Relaxed structures: Im-3m Mo(110) on P21/c HfO2(10-1)

10 cells of Mo(110) on 2 of HfO2(10-1), with [1-10] along [111]; the film is strained by +4.0% and −5.0% in the plane and +0.9% along its normal. The learned potential PET-MAD placed the film on the substrate, for up to three pairs of terminations. DFT then relaxed up to 6 Å on each side of the interface, with the rest of the substrate held and the rest of the film rigid, and the same atoms of each slab alone.

The interface (Hf40Mo60O80), relaxed in r2SCAN+rVV10:
180
Lattice="5.1704 6.7011 0 -5.1704 6.7011 0 0 0 46.08" pbc="T T F"
O -0.41 5.865 6.813
O -0.41 12.566 6.813
O -1.224 2.889 7.721
O -1.224 9.59 7.721
Hf -0.172 0.942 7.75
Hf -0.172 7.643 7.75
O 1.231 2.549 7.934
O 1.231 9.25 7.934
Hf 0.091 4.399 8.129
Hf 0.091 11.1 8.129
O -4.202 6.367 8.772
O 0.968 6.367 8.772
O -1.673 7.423 8.98
O 3.497 7.423 8.98
Hf -2.427 9.388 9.419
Hf 2.743 9.388 9.419
O -1.319 4.677 9.624
O -1.319 11.378 9.624
O 1.332 4.205 9.961
O 1.332 10.906 9.961
Hf -2.792 6.146 10.173
Hf 2.378 6.146 10.173
O -3.457 8.094 10.701
O 1.713 8.094 10.701
O -0.878 2.514 10.894
O -0.878 9.215 10.894
Hf -0.217 4.398 11.538
Hf -0.217 11.099 11.538
O -1.241 6.389 11.69
O 3.93 6.389 11.69
O -3.916 5.922 11.959
O 1.255 5.922 11.959
Hf 0.209 1.22 12.065
Hf 0.209 7.921 12.065
O 0.848 3.136 12.73
O 0.848 9.838 12.73
O -1.737 4.235 12.893
O -1.737 10.936 12.893
Hf -2.371 6.173 13.527
Hf 2.799 6.173 13.527
O -1.334 8.147 13.667
O 3.837 8.147 13.667
O -3.837 7.668 13.93
O 1.334 7.668 13.93
Hf -2.799 9.642 14.07
Hf 2.371 9.642 14.07
O -3.433 4.879 14.704
O 1.737 4.879 14.704
O -0.848 5.977 14.867
O 4.323 5.977 14.867
Hf -0.214 1.214 15.501
Hf -0.214 7.915 15.501
O -1.252 3.188 15.642
O -1.252 9.889 15.642
O 1.252 2.709 15.904
O 1.252 9.41 15.904
Hf 0.214 4.683 16.044
Hf 0.214 11.384 16.044
O -4.323 6.621 16.679
O 0.848 6.621 16.679
O -1.737 7.72 16.841
O 3.433 7.72 16.841
Hf -2.371 9.657 17.476
Hf 2.799 9.657 17.476
O -1.334 4.93 17.616
O -1.334 11.631 17.616
O 1.334 4.452 17.878
O 1.334 11.153 17.878
Hf -2.799 6.426 18.019
Hf 2.371 6.426 18.019
O -3.433 8.363 18.653
O 1.737 8.363 18.653
O -0.848 2.761 18.816
O -0.848 9.462 18.816
Hf -0.214 4.698 19.45
Hf -0.214 11.399 19.45
O -1.252 6.672 19.59
O 3.919 6.673 19.59
O -3.919 6.194 19.853
O 1.252 6.194 19.853
Hf 0.214 1.467 19.993
Hf 0.214 8.168 19.993
O 0.848 3.404 20.628
O 0.848 10.105 20.628
O -1.737 4.503 20.79
O 3.433 4.503 20.79
Hf -2.381 6.436 21.433
Hf 2.809 6.431 21.443
O -1.337 8.425 21.555
O 3.847 8.399 21.573
O -3.838 7.935 21.839
O 1.354 7.954 21.827
Hf 2.371 3.218 21.962
Hf 2.377 9.925 21.976
O -3.447 5.137 22.624
O 1.734 5.135 22.603
O -0.847 6.262 22.738
O 4.287 6.254 22.858
Hf -0.205 1.473 23.412
Hf -0.193 8.205 23.367
O -1.227 3.397 23.516
O -1.2 10.194 23.5
O 1.287 2.968 23.835
O 1.291 9.68 23.899
Hf 0.168 4.944 23.954
Hf 0.231 11.66 24.065
O 0.868 6.88 24.491
O -4.269 6.886 24.593
O -1.613 8.076 24.777
O 3.547 8.061 24.897
O -1.467 5.153 25.265
Hf -2.352 10.046 25.314
Hf -2.364 3.285 25.41
O 3.805 5.17 25.504
O 1.258 4.675 25.796
Hf 2.367 6.608 25.765
Hf -2.701 6.69 25.814
O 1.26 11.336 25.986
O -3.128 8.693 26.604
O 1.758 8.443 26.702
Mo 0.898 4.678 27.956
Mo 0.807 9.944 27.982
Mo 0.872 1.783 28.227
Mo 3.594 5.2 28.19
Mo 3.499 8.065 28.204
Mo -1.63 9.242 28.18
Mo -4.188 5.834 28.254
Mo 0.879 7.25 28.265
Mo -1.544 3.954 28.358
Mo -1.54 6.5 28.454
Mo -0.353 2.92 30.431
Mo 2.183 3.574 30.374
Mo 2.215 6.23 30.372
Mo 4.767 6.92 30.438
Mo -0.345 8.307 30.433
Mo 2.212 8.935 30.409
Mo -0.407 10.95 30.413
Mo -3.039 4.893 30.457
Mo -0.365 5.592 30.525
Mo -3.006 7.614 30.457
Mo 0.918 1.894 32.676
Mo -1.683 3.899 32.684
Mo 0.922 4.578 32.691
Mo 3.491 5.237 32.677
Mo -4.269 5.914 32.691
Mo -1.674 6.584 32.676
Mo 0.924 7.261 32.687
Mo 3.501 7.922 32.662
Mo -1.679 9.275 32.673
Mo 0.903 9.937 32.701
Mo -0.387 2.905 34.943
Mo 2.199 3.575 34.943
Mo -2.972 4.915 34.943
Mo -0.387 5.585 34.943
Mo 2.199 6.255 34.943
Mo 4.784 6.926 34.943
Mo -2.972 7.596 34.943
Mo -0.387 8.266 34.943
Mo 2.199 8.936 34.943
Mo -0.387 10.946 34.943
Mo 0.91 1.899 37.179
Mo -1.675 3.909 37.179
Mo 0.91 4.58 37.179
Mo 3.495 5.25 37.179
Mo -4.261 5.92 37.179
Mo -1.675 6.59 37.179
Mo 0.91 7.26 37.179
Mo 3.495 7.93 37.179
Mo -1.675 9.27 37.179
Mo 0.91 9.941 37.179
Mo -0.385 2.903 39.345
Mo 2.201 3.574 39.345
Mo -2.97 4.914 39.345
Mo -0.385 5.584 39.345
Mo 2.201 6.254 39.345
Mo 4.786 6.924 39.345
Mo -2.97 7.594 39.345
Mo -0.385 8.264 39.345
Mo 2.201 8.934 39.345
Mo -0.385 10.945 39.345

The strained slab of Im-3m Mo(110) alone (Mo60), relaxed in r2SCAN+rVV10:
60
Lattice="5.1704 6.7011 0 -5.1704 6.7011 0 0 0 25.6" pbc="T T F"
Mo 0.956 1.886 7.23
Mo -1.633 3.896 7.229
Mo 0.953 4.566 7.229
Mo 3.539 5.235 7.229
Mo -4.215 5.905 7.229
Mo -1.629 6.575 7.23
Mo 0.957 7.245 7.229
Mo 3.541 7.915 7.23
Mo -1.631 9.257 7.23
Mo 0.953 9.927 7.229
Mo -0.336 2.889 9.412
Mo 2.249 3.559 9.413
Mo -2.921 4.899 9.412
Mo -0.336 5.569 9.412
Mo 2.249 6.239 9.412
Mo 4.835 6.909 9.412
Mo -2.921 7.579 9.413
Mo -0.336 8.25 9.413
Mo 2.249 8.919 9.413
Mo -0.336 10.93 9.412
Mo 0.954 1.885 11.661
Mo -1.631 3.896 11.661
Mo 0.954 4.566 11.661
Mo 3.54 5.236 11.661
Mo -4.216 5.906 11.661
Mo -1.631 6.576 11.661
Mo 0.954 7.246 11.661
Mo 3.54 7.916 11.661
Mo -1.631 9.257 11.661
Mo 0.954 9.927 11.661
Mo -0.345 2.896 13.919
Mo 2.24 3.567 13.919
Mo -2.93 4.907 13.919
Mo -0.345 5.577 13.919
Mo 2.241 6.247 13.919
Mo 4.826 6.917 13.919
Mo -2.93 7.587 13.919
Mo -0.345 8.257 13.919
Mo 2.24 8.927 13.919
Mo -0.345 10.938 13.919
Mo 0.952 1.891 16.155
Mo -1.633 3.901 16.155
Mo 0.952 4.571 16.155
Mo 3.537 5.241 16.155
Mo -4.219 5.911 16.155
Mo -1.633 6.581 16.155
Mo 0.952 7.251 16.155
Mo 3.537 7.921 16.155
Mo -1.633 9.262 16.155
Mo 0.952 9.932 16.155
Mo -0.343 2.895 18.321
Mo 2.243 3.565 18.321
Mo -2.928 4.905 18.321
Mo -0.343 5.575 18.321
Mo 2.243 6.245 18.321
Mo 4.828 6.915 18.321
Mo -2.928 7.586 18.321
Mo -0.343 8.256 18.321
Mo 2.243 8.926 18.321
Mo -0.343 10.936 18.321
